Relaxed structures from a DFT study of the etch step (*N)2SiF2 + H2O(g) → (*N)SiF2(OH) + *NH (H2O breaking the Si-N back bond; once the site has reacted with 1 HF; the site also has a dative bond to *NH) on amorphous Si3N4 with 4.3 NH2 and 4.3 NH per nm²

They can include metastable forms, forms that only their symmetry keeps from distorting, and reference structures, such as a clean host or a free molecule. Many lattices were held, and may come from another functional. Learned potentials proposed many of the starting structures, and made any amorphous part.

A slab (2 F, 29 H, 45 N, 1 O and 31 Si atoms), relaxed in r2SCAN+rVV10 with the first 39 atoms held:
108
Lattice="10.7284 0 0 0.5929 10.8538 0 0 0 22.5" pbc="T T F"
H 2.188 4.547 6
H 5.754 2.33 6.18
H 10.494 4.26 6.169
H 3.997 7.335 6.398
H 6.981 8.052 6.418
H 3.483 2.948 6.589
H 6.258 10.457 6.727
H 5.228 4.858 6.786
Si 1.007 4.578 6.898
H 1.956 8.568 7.009
H 10.335 1.802 7.178
N 3.734 6.919 7.282
Si 5.192 1.868 7.478
N 3.711 2.662 7.536
N 8.811 6.255 7.483
H 2.967 10.382 7.474
N 5.474 0.144 7.553
H 8.732 0.884 7.606
H 11.187 8.916 7.608
N 0.959 6.191 7.706
Si 7.428 7.49 7.714
N 8.138 0.096 7.828
Si 4.791 5.75 7.882
Si 2.231 7.385 7.867
N 10.335 8.554 8.019
N 1.193 3.546 8.276
Si 10.277 6.88 8.401
N 3.258 10.443 8.433
Si 10.619 2.415 8.501
N 6.178 6.616 8.522
Si 6.696 0.455 8.708
N 6.376 2.136 8.84
Si 2.89 3.427 8.774
Si 9.291 9.658 8.783
Si 8.696 4.95 8.914
N 7.897 8.588 8.904
N 9.094 3.269 8.985
N 3.942 4.813 9.137
N 2.371 7.853 9.543
Si 2.218 0.791 9.619
N 0.51 1.14 9.593
Si 3.455 9.274 9.658
N 9.796 5.98 9.785
Si 7.505 3.023 9.944
N 7.296 4.76 9.946
N 4.952 8.642 9.987
Si 6.602 8.94 9.995
N 2.997 2.307 10.052
Si 6.406 6.198 10.219
N 9.641 10.478 10.321
N 7.06 10.548 10.353
H 5.624 1.827 10.721
Si 3.863 5.105 10.836
N 3.368 10.583 10.835
Si 10.509 0.258 10.945
O 6.073 2.589 11.127
Si 1.962 7.105 11.105
N 4.991 6.243 11.216
N 6.872 7.67 11.169
N 8.428 2.41 11.256
N 2.256 5.371 11.26
Si 10.02 5.791 11.448
Si 8.4 10.309 11.479
Si 4.795 7.948 11.632
N 0.947 9.644 11.627
Si 3.23 2.431 11.747
N 11.106 7.065 11.764
H 7.864 1.866 11.906
N 10.576 4.22 11.878
N 4.177 3.884 12.125
N 3.069 8.005 12.151
Si 9.696 2.793 12.302
N 8.922 8.842 12.335
N 10.514 1.261 12.372
N 4.392 1.388 12.399
Si 10.598 8.563 12.423
Si 4.23 10.736 12.357
Si 1.422 4.373 12.491
N 8.715 6.067 12.525
Si 7.854 7.519 12.581
Si 5.533 2.859 12.695
H 8.131 5.257 12.724
N 5.188 9.331 12.685
N 1.93 2.717 12.752
N 7.317 0.379 12.856
H 6.327 0.575 12.93
F 6.601 4.085 12.906
H 3.76 4.371 12.938
Si 2.093 9.307 12.891
H 6.148 9.572 12.896
N 2.844 10.759 13.417
Si 1.163 1.296 13.456
H 7.699 0.098 13.749
N 9.237 3.092 13.946
N 0.79 8.755 13.894
N 1.864 5.11 13.97
N 6.93 7.448 14.005
H 1.805 6.114 14.073
F 5.684 2.46 14.25
H 9.021 4.054 14.174
H 8.525 2.494 14.348
H 6.152 8.034 14.26
H 7.21 6.819 14.741
H 0.82 8.117 14.675
H 1.684 4.616 14.834
N 0.802 1.538 15.093
H 10.697 2.054 15.335
H 1.05 0.817 15.75

A slab (2 F, 29 H, 45 N, 1 O and 31 Si atoms), relaxed in r2SCAN+rVV10 with the first 39 atoms held:
108
Lattice="10.7284 0 0 0.5929 10.8538 0 0 0 22.5" pbc="T T F"
H 2.188 4.547 6
H 5.754 2.33 6.18
H 10.494 4.261 6.169
H 3.997 7.335 6.398
H 6.981 8.052 6.418
H 3.483 2.948 6.589
H 6.258 10.457 6.727
H 5.228 4.859 6.786
Si 1.007 4.577 6.898
H 1.956 8.568 7.009
H 10.335 1.802 7.179
N 3.734 6.919 7.282
Si 5.192 1.868 7.478
N 3.711 2.662 7.536
N 8.811 6.255 7.483
H 2.967 10.382 7.474
N 5.474 0.144 7.553
H 8.732 0.884 7.606
H 11.187 8.916 7.608
N 0.959 6.191 7.706
Si 7.428 7.49 7.714
N 8.138 0.096 7.828
Si 4.791 5.75 7.882
Si 2.231 7.385 7.867
N 10.335 8.554 8.019
N 1.193 3.546 8.275
Si 10.277 6.88 8.401
N 3.258 10.443 8.433
Si 10.619 2.415 8.501
N 6.178 6.616 8.522
Si 6.697 0.455 8.707
N 6.376 2.136 8.839
Si 2.889 3.427 8.774
Si 9.291 9.658 8.783
Si 8.696 4.95 8.914
N 7.897 8.588 8.904
N 9.094 3.269 8.985
N 3.942 4.813 9.137
N 2.371 7.853 9.543
Si 2.237 0.79 9.613
N 0.525 1.148 9.577
Si 3.463 9.262 9.646
Si 7.522 3.035 9.786
N 9.798 5.952 9.784
N 7.257 4.743 9.874
N 3.097 2.236 9.989
N 4.956 8.633 9.999
Si 6.61 8.934 10.009
Si 6.394 6.197 10.214
N 7.062 10.546 10.346
N 9.624 10.546 10.291
Si 3.93 5.043 10.835
N 3.361 10.566 10.828
Si 10.498 0.263 10.911
Si 1.994 7.062 11.101
N 6.892 7.639 11.145
N 4.993 6.241 11.243
N 2.321 5.332 11.288
N 8.013 2.532 11.361
Si 10.044 5.751 11.451
Si 8.395 10.349 11.477
Si 3.572 2.397 11.64
N 4.615 3.707 11.63
Si 4.775 7.928 11.642
N 0.909 9.658 11.615
N 0.4 7.039 11.714
N 10.567 4.148 11.869
H 7.23 2.687 11.995
N 3.044 8.002 12.159
N 8.912 8.814 12.235
N 10.44 1.344 12.286
Si 9.491 2.816 12.278
Si 1.481 4.265 12.403
Si 10.567 8.529 12.357
Si 4.15 10.616 12.363
N 2.119 2.657 12.524
H 5.112 3.987 12.466
N 8.728 6.041 12.501
N 4.409 1.219 12.582
Si 7.864 7.49 12.552
N 5.164 9.272 12.712
Si 2.02 9.282 12.894
H 6.11 9.626 12.858
N 7.381 0.203 12.96
H 7.062 1.148 13.048
H 8.507 5.267 13.13
Si 1.179 1.384 13.256
N 2.749 10.751 13.395
N 8.878 3.281 13.827
H 8.479 10.739 13.774
N 0.715 8.707 13.865
N 1.79 4.915 13.984
H 1.929 5.916 14.042
N 6.965 7.426 13.996
F 6.078 2.634 14.073
Si 4.744 1.742 14.169
H 8.094 2.789 14.23
H 6.266 8.096 14.277
H 9.611 3.361 14.524
H 3.211 3.375 14.568
H 0.767 7.992 14.577
H 1.201 4.594 14.744
N 0.706 1.928 14.826
H 7.343 6.913 14.778
O 3.681 2.628 14.992
F 5.12 0.522 15.093
H 10.688 1.378 15.237
H 1.485 1.947 15.477

A slab (2 F, 29 H, 45 N, 1 O and 31 Si atoms), relaxed in r2SCAN+rVV10 with the first 39 atoms held:
108
Lattice="10.7284 0 0 0.5929 10.8538 0 0 0 22.5" pbc="T T F"
H 2.188 4.547 6
H 5.754 2.33 6.18
H 10.494 4.261 6.169
H 3.997 7.335 6.398
H 6.981 8.052 6.418
H 3.483 2.948 6.589
H 6.258 10.457 6.727
H 5.228 4.859 6.786
Si 1.007 4.577 6.898
H 1.956 8.568 7.009
H 10.335 1.802 7.179
N 3.734 6.919 7.282
Si 5.192 1.868 7.478
N 3.711 2.662 7.536
N 8.811 6.255 7.483
H 2.967 10.382 7.474
N 5.474 0.144 7.553
H 8.732 0.884 7.606
H 11.187 8.916 7.608
N 0.959 6.191 7.706
Si 7.428 7.49 7.714
N 8.138 0.096 7.828
Si 4.791 5.75 7.882
Si 2.231 7.385 7.867
N 10.335 8.554 8.019
N 1.193 3.546 8.275
Si 10.277 6.88 8.401
N 3.258 10.443 8.433
Si 10.619 2.415 8.501
N 6.178 6.616 8.522
Si 6.697 0.455 8.707
N 6.376 2.136 8.839
Si 2.889 3.427 8.774
Si 9.291 9.658 8.783
Si 8.696 4.95 8.914
N 7.897 8.588 8.904
N 9.094 3.269 8.985
N 3.942 4.813 9.137
N 2.371 7.853 9.543
Si 2.247 0.796 9.615
N 0.532 1.142 9.564
Si 3.459 9.266 9.65
Si 7.523 3.034 9.783
N 9.798 5.956 9.781
N 7.263 4.747 9.888
N 3.088 2.247 10.004
N 4.957 8.643 9.996
Si 6.611 8.939 10.01
Si 6.383 6.198 10.209
N 9.647 10.536 10.284
N 7.081 10.545 10.352
Si 3.922 5.039 10.838
N 3.363 10.57 10.834
Si 10.528 0.247 10.902
Si 1.992 7.05 11.11
N 6.882 7.639 11.145
N 4.983 6.246 11.233
N 8.032 2.522 11.348
N 2.308 5.318 11.291
Si 10.032 5.741 11.441
Si 8.426 10.342 11.468
N 4.628 3.716 11.618
Si 4.771 7.931 11.635
N 0.92 9.637 11.609
Si 3.586 2.413 11.661
N 0.395 7.014 11.745
N 10.531 4.134 11.842
H 7.241 2.587 11.989
Si 9.521 2.762 12.248
N 3.047 7.999 12.154
N 8.924 8.792 12.223
N 10.5 1.334 12.272
H 5.166 3.957 12.443
Si 1.443 4.26 12.416
Si 10.58 8.522 12.368
Si 4.171 10.631 12.368
N 8.723 6.038 12.514
Si 7.858 7.5 12.543
N 4.452 1.219 12.556
N 2.145 2.691 12.572
N 5.167 9.269 12.712
H 8.199 5.24 12.851
Si 2.037 9.281 12.889
H 6.116 9.608 12.862
N 7.516 0.206 12.964
H 7.314 1.174 13.107
Si 1.226 1.383 13.297
N 2.768 10.744 13.402
H 8.559 10.643 13.766
O 6.266 2.802 13.907
N 8.897 2.983 13.901
N 0.728 8.719 13.868
H 7.289 2.834 14.048
N 1.395 4.862 14.039
N 6.958 7.426 13.986
Si 5.081 1.734 14.064
H 1.052 5.81 14.14
H 6.229 8.076 14.241
H 9.164 3.895 14.269
H 9.383 2.316 14.51
H 2.274 4.78 14.54
H 0.785 8.046 14.618
H 7.395 7.011 14.796
F 5.471 0.476 14.945
N 0.743 1.783 14.899
F 3.962 2.468 14.923
H 0.921 2.75 15.155
H 1.128 1.171 15.606
